Relaxed structures: Pbam PbZrO3(100) on P213 RuSi(110)

1 cell of PbZrO3(100) on 3 of RuSi(110), with [001] along [1-11]; the film is strained by −0.6% and −2.5% in the plane and +1.6% along its normal. The learned potential PET-MAD placed the film on the substrate, for up to three pairs of terminations. DFT then relaxed up to 6 Å on each side of the interface, with the rest of the substrate held and the rest of the film rigid, and the same atoms of each slab alone.

The strained slab of Pbam PbZrO3(100) alone (84 O, 28 Pb and 28 Zr atoms), relaxed in r2SCAN+rVV10:
140
Lattice="4.7012 6.6485 0 -9.4023 6.6485 0 0 0 35.84" pbc="T T F"
O 1.972 5.146 7.015
O -0.399 1.833 7.077
Zr 0.757 3.536 7.633
Zr 3.1 6.821 7.631
Pb -7.288 6.591 7.789
Pb -0.672 6.991 7.864
O -0.4 4.58 8.744
O 1.753 7.54 8.777
O -4.99 12.709 8.85
O -7.536 9.266 8.923
O -2.46 6.479 9.133
O -5.593 7.174 9.065
O -0.746 8.852 9.117
O -2.467 11.487 9.104
Pb -5.216 5.244 10.274
O -2.783 3.514 10.356
Pb -2.616 8.412 10.371
Zr -6.3 8.521 10.437
Zr -1.641 5.169 10.489
Zr 0.749 8.527 10.486
O -4.843 9.939 10.494
Zr -3.986 11.781 10.457
Pb -0.517 1.91 10.691
O -0.112 6.608 10.669
Pb 1.736 5.291 10.808
O -7.89 7.108 10.831
O -0.274 4.058 11.696
O 2.227 7.621 11.714
O -5.309 7.319 11.926
O -2.539 11.267 11.947
O -2.608 6.103 12.034
O -0.481 9.136 12.015
O -7.146 9.489 12.107
O -5.198 12.265 12.1
O -0.18 1.666 13.136
Pb -7.495 6.848 13.116
O 1.622 5.376 13.288
Pb -5.232 10.218 13.303
Zr -3.943 6.822 13.392
Zr -1.595 10.143 13.394
Zr 0.758 3.498 13.494
Zr 3.105 6.819 13.491
O -3.078 8.698 13.603
Pb -2.736 3.469 13.69
O -4.842 4.961 13.746
Pb -0.445 6.845 13.731
O -0.676 4.186 14.77
O 1.968 7.938 14.764
O -2.565 6.303 14.943
O -0.644 9.009 14.938
O -7.37 9.466 14.938
O -5.238 12.494 14.94
O -5.177 7.379 15.103
O -2.529 11.127 15.102
O -3.067 3.703 16.128
Pb -2.757 8.471 16.143
Pb -5.167 5.2 16.18
O -0.128 6.614 16.267
Zr -6.311 8.49 16.383
Zr -3.964 11.811 16.381
Zr -1.609 5.169 16.479
Zr 0.74 8.489 16.481
O -4.83 9.937 16.589
Pb -0.464 1.872 16.679
Pb 1.943 5.142 16.715
O -7.771 7.027 16.736
O -0.471 4.055 17.757
O 2.174 7.798 17.757
O -2.666 6.14 17.93
O -0.535 9.164 17.927
O -7.262 9.631 17.922
O -5.343 12.333 17.928
O -5.377 7.507 18.09
O -2.733 11.255 18.094
O -0.142 1.639 19.113
Pb -5.146 10.167 19.129
Pb -7.44 6.787 19.17
O 1.622 5.376 19.265
Zr -3.943 6.822 19.368
Zr -1.595 10.143 19.37
Zr 0.758 3.498 19.47
Zr 3.105 6.819 19.467
O -3.078 8.698 19.58
Pb -2.736 3.469 19.666
O -4.842 4.961 19.723
Pb -0.445 6.845 19.708
O -0.676 4.186 20.746
O 1.968 7.938 20.741
O -2.565 6.303 20.919
O -0.644 9.009 20.914
O -7.37 9.466 20.914
O -5.238 12.494 20.917
O -5.177 7.379 21.079
O -2.529 11.127 21.078
O -3.067 3.703 22.104
Pb -2.757 8.471 22.119
Pb -5.167 5.2 22.156
O -0.128 6.614 22.243
Zr -6.311 8.49 22.36
Zr -3.964 11.811 22.357
Zr -1.609 5.169 22.455
Zr 0.74 8.489 22.457
O -4.83 9.937 22.565
Pb -0.464 1.872 22.656
Pb 1.943 5.142 22.692
O -7.771 7.027 22.713
O 2.035 3.022 23.798
O 3.976 5.76 23.803
O -2.683 6.227 23.821
O -0.616 9.148 23.822
O -0.608 4.066 23.861
O 2.116 7.911 23.859
O -5.391 7.672 24.112
O -2.886 11.216 24.113
O -0.04 1.563 24.965
Pb -4.977 10.046 25.037
Pb -7.408 6.771 25.127
O 1.66 5.346 25.337
Zr 0.768 3.5 25.411
O -5.016 5.081 25.413
Zr -3.943 6.768 25.364
Zr 3.104 6.804 25.407
O -3.118 8.725 25.434
Zr -1.546 10.157 25.363
Pb -0.543 6.907 25.499
Pb -2.712 3.458 25.682
O -2.43 6.38 26.714
O -0.682 8.858 26.713
O -0.728 3.772 26.789
O 2.344 8.123 26.786
O 1.822 2.589 26.973
O 4.308 6.12 26.981
O -5.039 7.59 27.077
O -2.695 10.915 27.072
Pb -2.547 8.319 27.886
Pb -0.661 1.992 28.107
Zr -6.293 8.46 28.207
Zr -3.929 11.808 28.207
O -7.55 6.869 28.825
O -5.103 10.125 28.753

The interface (84 O, 28 Pb, 84 Ru, 84 Si and 28 Zr atoms), relaxed in r2SCAN+rVV10:
308
Lattice="4.7012 6.6485 0 -9.4023 6.6485 0 0 0 60.48" pbc="T T F"
Si -1.858 3.233 7.512
Si -6.56 9.882 7.512
Si -1.858 9.882 7.512
Ru 0.525 2.634 8.035
Ru -4.176 9.282 8.035
Ru 0.525 9.282 8.035
Si -7.508 7.293 8.184
Si -2.806 7.293 8.184
Si 1.895 7.293 8.184
Ru -5.184 6.753 8.781
Ru -0.482 6.753 8.781
Ru 4.219 6.753 8.781
Ru -2.796 4.997 8.907
Ru 1.905 4.997 8.907
Ru -2.796 11.646 8.907
Si -5.087 4.452 9.448
Si -0.386 4.452 9.448
Si -5.087 11.101 9.448
Ru -1.781 2.418 9.722
Ru -6.482 9.067 9.722
Ru -1.781 9.067 9.722
Si 0.439 1.733 10.249
Si -4.262 8.382 10.249
Si 0.439 8.382 10.249
Si -6.613 6.608 10.698
Si -1.912 6.608 10.698
Si 2.789 6.608 10.698
Si -2.746 3.952 11.29
Si 1.956 3.952 11.29
Ru -4.156 5.855 11.293
Ru 0.545 5.855 11.293
Si -2.746 10.601 11.29
Ru -4.156 12.504 11.293
Ru -0.555 3.335 12.105
Ru -5.256 9.983 12.105
Ru -0.555 9.983 12.105
Ru -7.604 8.311 12.18
Ru -2.903 8.311 12.18
Ru 1.798 8.311 12.18
Si -0.413 1.078 12.953
Ru -6.487 5.785 12.953
Ru -1.786 5.785 12.953
Ru 2.915 5.785 12.953
Si -5.114 7.727 12.953
Si -0.413 7.727 12.953
Si -4.288 4.986 13.536
Si 0.413 4.986 13.536
Si -4.288 11.635 13.536
Si -1.938 3.324 14.031
Si -6.639 9.973 14.031
Si -1.938 9.973 14.031
Ru 0.565 2.526 14.615
Si -7.465 7.232 14.615
Si -2.763 7.232 14.615
Si 1.938 7.232 14.615
Ru -4.136 9.174 14.615
Ru 0.565 9.174 14.615
Ru -5.266 6.649 15.413
Ru -0.565 6.649 15.413
Ru 4.136 6.649 15.413
Ru -2.915 4.986 15.478
Ru 1.786 4.986 15.478
Ru -2.915 11.635 15.478
Ru -1.786 2.461 16.277
Si -5.114 4.403 16.277
Si -0.413 4.403 16.277
Ru -6.487 9.109 16.277
Ru -1.786 9.109 16.277
Si -5.114 11.051 16.277
Si 0.413 1.662 16.86
Si -4.288 8.311 16.86
Si 0.413 8.311 16.86
Si -6.639 6.649 17.355
Si -1.938 6.649 17.355
Si 2.763 6.649 17.355
Si -2.763 3.908 17.939
Si 1.938 3.908 17.939
Ru -4.136 5.85 17.939
Ru 0.565 5.85 17.939
Si -2.763 10.556 17.939
Ru -4.136 12.498 17.939
Ru -0.565 3.324 18.738
Ru -5.266 9.973 18.738
Ru -0.565 9.973 18.738
Ru -7.616 8.311 18.802
Ru -2.915 8.311 18.802
Ru 1.786 8.311 18.802
Si -0.413 1.078 19.601
Ru -6.487 5.785 19.601
Ru -1.786 5.785 19.601
Ru 2.915 5.785 19.601
Si -5.114 7.727 19.601
Si -0.413 7.727 19.601
Si -4.288 4.986 20.185
Si 0.413 4.986 20.185
Si -4.288 11.635 20.185
Si -1.938 3.324 20.679
Si -6.639 9.973 20.679
Si -1.938 9.973 20.679
Ru 0.565 2.526 21.263
Si -7.465 7.232 21.263
Si -2.763 7.232 21.263
Si 1.938 7.232 21.263
Ru -4.136 9.174 21.263
Ru 0.565 9.174 21.263
Ru -2.915 4.986 22.127
Ru 1.786 4.986 22.127
Ru -5.266 6.649 22.062
Ru -0.565 6.649 22.062
Ru 4.136 6.649 22.062
Ru -2.915 11.635 22.127
Ru -1.786 2.461 22.925
Si -5.114 4.403 22.925
Si -0.413 4.403 22.925
Ru -6.487 9.109 22.925
Ru -1.786 9.109 22.925
Si -5.114 11.051 22.925
Si 0.413 1.662 23.509
Si -4.288 8.311 23.509
Si 0.413 8.311 23.509
Si -6.639 6.649 24.004
Si -1.938 6.649 24.004
Si 2.763 6.649 24.004
Si -2.763 3.908 24.587
Si 1.938 3.908 24.587
Ru -4.136 5.85 24.587
Ru 0.565 5.85 24.587
Si -2.763 10.556 24.587
Ru -4.136 12.498 24.587
Ru -0.546 3.33 25.374
Ru -7.608 8.309 25.446
Ru -2.908 8.312 25.431
Ru 1.803 8.306 25.419
Ru -5.273 9.981 25.37
Ru -0.561 9.97 25.357
Ru -6.495 5.782 26.216
Ru -1.791 5.78 26.219
Si -5.095 7.69 26.238
Si -0.373 7.682 26.249
Si -0.39 1.058 26.271
Ru 2.904 5.781 26.266
Si -4.285 4.997 26.847
Si -4.256 11.656 26.834
Si 0.473 5.038 26.873
Si -1.921 3.305 27.294
Si -1.9 9.929 27.304
Si -6.612 9.954 27.35
Ru -4.15 9.194 27.834
Ru 0.594 9.22 27.805
Ru 0.574 2.585 27.876
Si -7.397 7.202 27.989
Si -2.734 7.208 28.001
Si 1.94 7.196 28.063
Ru -5.163 6.604 28.63
Ru 4.266 6.636 28.629
Ru -0.467 6.686 28.585
Ru -2.886 4.941 28.748
Ru -2.826 11.553 28.73
Ru 1.886 4.938 28.891
Si -0.566 4.433 29.201
Si -5.099 11.02 29.301
Ru -1.864 2.337 29.498
Si -5.161 4.355 29.476
Ru -1.8 9.044 29.505
Ru -6.459 8.976 29.59
Si 0.662 1.51 30.003
Si -4.07 8.193 29.991
Si 0.503 8.44 30.038
O 1.91 5.41 31.04
O -0.367 2.087 31.247
Zr 3.015 6.983 31.736
Zr 0.768 3.917 31.826
Pb -6.499 6.796 31.794
Pb -5.036 10.288 32.14
O -5.046 12.676 32.728
Pb -2.037 8.672 32.781
O 2.031 2.954 32.875
O -5.057 8.164 32.947
O -3.076 10.719 33.036
O -0.244 4.747 33.176
O 1.98 7.691 33.175
O -3.059 5.874 33.299
O -0.166 9.893 33.271
O -7.359 6.976 34.158
Pb -4.868 5.258 34.347
O -5.357 10.53 34.448
Zr -1.611 5.49 34.532
Zr 0.834 8.736 34.571
Zr -3.813 11.971 34.62
O -0.731 7.365 34.689
Zr -6.206 8.643 34.673
Pb -0.308 2.023 34.833
O -2.316 3.468 34.951
Pb 2.018 5.354 34.964
O 1.735 2.844 35.842
O 4.287 6.424 35.795
O -0.177 4.938 36.163
O -2.873 5.862 36.219
O 1.717 7.581 36.153
O -5.09 7.983 36.162
O -0.057 9.831 36.207
O -2.834 11.185 36.154
O -0.565 2.206 37.21
Pb -2.71 3.754 37.305
Pb -0.301 7.004 37.332
O 2.302 5.173 37.411
Zr -3.881 7.056 37.515
Zr -1.534 10.377 37.517
Zr 0.82 3.732 37.617
Zr 3.168 7.052 37.614
O -2.401 8.497 37.727
Pb -7.445 7.077 37.813
O -5.336 5.588 37.869
Pb -5.026 10.363 37.855
O -7.456 9.257 38.893
O -4.799 13.001 38.888
O -0.246 4.706 39.061
O 1.898 7.726 39.064
O -4.83 8.183 39.066
O -2.919 10.896 39.061
O -2.945 6.079 39.226
O -0.294 9.824 39.225
Pb -5.003 5.362 40.303
O -7.115 6.843 40.251
Pb -2.722 8.725 40.266
O -5.349 10.584 40.39
Zr -1.52 5.38 40.506
Zr 0.829 8.7 40.504
Zr -6.218 8.706 40.602
Zr -3.871 12.027 40.604
O -0.649 7.258 40.712
Pb -0.306 2.038 40.803
Pb 1.975 5.397 40.838
O -2.412 3.516 40.86
O 1.755 2.759 41.88
O 4.402 6.5 41.881
O -0.127 4.863 42.045
O 1.781 7.574 42.051
O -4.95 8.033 42.053
O -2.81 11.05 42.051
O -2.758 5.933 42.213
O -0.106 9.675 42.217
O -0.633 2.264 43.236
Pb -2.749 3.748 43.293
Pb -0.327 7.037 43.252
O 2.302 5.173 43.388
Zr -3.881 7.056 43.491
Zr -1.534 10.377 43.494
Zr 0.82 3.732 43.594
Zr 3.168 7.052 43.59
O -2.401 8.497 43.703
O -5.336 5.588 43.846
Pb -7.445 7.077 43.789
Pb -5.026 10.363 43.831
O -7.456 9.257 44.87
O -4.799 13.001 44.864
O -0.246 4.706 45.037
O 1.898 7.726 45.04
O -4.83 8.183 45.042
O -2.919 10.896 45.037
O -2.945 6.079 45.202
O -0.294 9.824 45.202
O -7.115 6.843 46.227
Pb -2.722 8.725 46.242
Pb -5.003 5.362 46.279
O -5.349 10.584 46.366
Zr -1.52 5.38 46.483
Zr 0.829 8.7 46.48
Zr -6.218 8.706 46.578
Zr -3.871 12.027 46.581
O -0.649 7.258 46.688
Pb -0.306 2.038 46.779
O -2.412 3.516 46.836
Pb 1.975 5.397 46.815
O 1.748 2.717 47.835
O 4.425 6.516 47.828
O -0.12 4.845 47.976
O 1.798 7.558 47.977
O -4.917 8.012 48.015
O -2.79 11.029 48.022
O -2.708 5.947 48.229
O -0.102 9.629 48.232
O -0.631 2.26 49.15
Pb -2.716 3.735 49.21
Pb -0.287 7.004 49.151
O 2.28 5.187 49.316
Zr -3.894 7.118 49.466
Zr -1.595 10.364 49.465
Zr 0.871 3.675 49.571
Zr 3.232 7.026 49.563
O -2.297 8.422 49.716
O -5.168 5.465 49.898
Pb -7.513 7.133 49.988
Pb -5.122 10.448 50.146
O -7.403 9.246 50.743
O -4.776 12.942 50.726
O -0.34 4.617 50.963
O 1.946 7.848 50.964
O -4.678 8.146 51.081
O -2.839 10.754 51.077
O -2.884 6.09 51.384
O -0.298 9.753 51.386
Pb -4.984 5.34 52.125
Pb -2.82 8.787 52.145
Zr -1.411 5.295 52.365
Zr 0.948 8.632 52.366
O -0.33 7.029 52.904
O -2.623 3.664 52.994

The strained slab of Pbam PbZrO3(100) alone (84 O, 28 Pb and 28 Zr atoms), relaxed in r2SCAN+rVV10:
140
Lattice="4.7012 6.6485 0 -9.4023 6.6485 0 0 0 35.84" pbc="T T F"
O -0.455 2.13 7.016
O 1.963 5.418 7.018
Zr 0.68 3.839 7.571
Zr 3.132 7.083 7.619
Pb -7.173 7.24 7.822
Pb -4.931 10.248 7.879
O -7.445 9.397 8.534
O -4.842 12.79 8.507
Pb -1.887 8.69 8.63
O -5.178 8.055 8.781
O -2.963 10.68 8.986
O -0.185 4.618 9.062
O -2.91 5.92 9.055
O 2.102 7.721 9.104
O -0.073 9.93 9.053
Pb -4.796 5.423 9.96
O -7.382 6.992 10.048
O -5.39 10.565 10.152
Zr -1.535 5.509 10.364
O -0.744 7.452 10.372
Zr 0.885 8.801 10.42
Zr -6.141 8.692 10.514
Zr -3.801 11.928 10.462
Pb -0.286 2.037 10.653
O -2.284 3.516 10.805
Pb 2.023 5.422 10.769
O 4.289 6.41 11.626
O 1.758 2.874 11.651
O -0.143 5.014 12.012
O -2.847 5.915 12.008
O 1.716 7.588 11.991
O -5.032 8.036 11.988
O -2.844 11.187 12.021
O -0.032 9.803 12.062
O -0.548 2.233 13.049
Pb -2.687 3.806 13.132
O 2.335 5.189 13.241
Pb -0.244 7.039 13.243
Zr -3.849 7.072 13.344
Zr -1.501 10.393 13.347
Zr 0.853 3.749 13.446
Zr 3.201 7.068 13.443
Pb -7.412 7.093 13.642
O -2.368 8.513 13.556
O -5.303 5.605 13.698
Pb -4.993 10.379 13.684
O -7.423 9.274 14.722
O -4.767 13.017 14.717
O -0.213 4.723 14.89
O 1.931 7.742 14.893
O -4.797 8.199 14.895
O -2.886 10.912 14.89
O -2.912 6.095 15.055
O -0.261 9.84 15.054
Pb -4.97 5.378 16.132
O -7.082 6.859 16.08
Pb -2.689 8.741 16.095
O -5.316 10.6 16.219
Zr -1.487 5.396 16.335
Zr 0.862 8.716 16.333
Zr -6.186 8.722 16.431
Zr -3.838 12.043 16.433
O -0.616 7.274 16.541
Pb -0.273 2.054 16.632
O -2.379 3.532 16.689
Pb 2.008 5.413 16.668
O 1.788 2.775 17.709
O 4.435 6.516 17.71
O -0.094 4.879 17.874
O 1.814 7.59 17.881
O -4.918 8.049 17.882
O -2.777 11.067 17.88
O -2.725 5.949 18.043
O -0.073 9.691 18.046
O -0.6 2.28 19.065
Pb -2.716 3.764 19.122
Pb -0.294 7.053 19.081
O 2.335 5.189 19.217
Zr -3.849 7.072 19.32
Zr -1.501 10.393 19.323
Zr 0.853 3.749 19.423
Zr 3.201 7.068 19.419
O -2.368 8.513 19.532
Pb -7.412 7.093 19.618
O -5.303 5.605 19.675
Pb -4.993 10.379 19.66
O -7.423 9.274 20.698
O -4.767 13.017 20.693
O -0.213 4.723 20.866
O 1.931 7.742 20.869
O -4.797 8.199 20.871
O -2.886 10.912 20.866
O -2.912 6.095 21.032
O -0.261 9.84 21.031
Pb -4.97 5.378 22.108
O -7.082 6.859 22.056
Pb -2.689 8.741 22.071
O -5.316 10.6 22.195
Zr -1.487 5.396 22.312
Zr 0.862 8.716 22.309
Zr -6.186 8.722 22.407
Zr -3.838 12.043 22.41
O -0.616 7.274 22.517
Pb -0.273 2.054 22.608
Pb 2.008 5.413 22.644
O -2.379 3.532 22.665
O 1.781 2.734 23.664
O 4.458 6.532 23.657
O -0.087 4.861 23.805
O 1.831 7.574 23.806
O -4.884 8.029 23.844
O -2.757 11.045 23.851
O -2.675 5.963 24.058
O -0.069 9.646 24.061
O -0.598 2.276 24.979
Pb -2.683 3.751 25.039
Pb -0.255 7.02 24.98
O 2.313 5.203 25.146
Zr -3.862 7.134 25.295
Zr -1.563 10.38 25.295
Zr 0.903 3.692 25.4
Zr 3.265 7.042 25.392
O -2.264 8.438 25.545
O -5.135 5.481 25.727
Pb -7.48 7.149 25.817
Pb -5.089 10.464 25.975
O -7.37 9.262 26.572
O -4.743 12.958 26.555
O -0.307 4.633 26.792
O 1.979 7.865 26.793
O -4.645 8.163 26.91
O -2.806 10.77 26.906
O -2.851 6.106 27.213
O -0.265 9.769 27.215
Pb -4.951 5.356 27.954
Pb -2.787 8.804 27.975
Zr -1.378 5.311 28.194
Zr 0.981 8.648 28.195
O -0.297 7.046 28.733
O -2.59 3.681 28.823
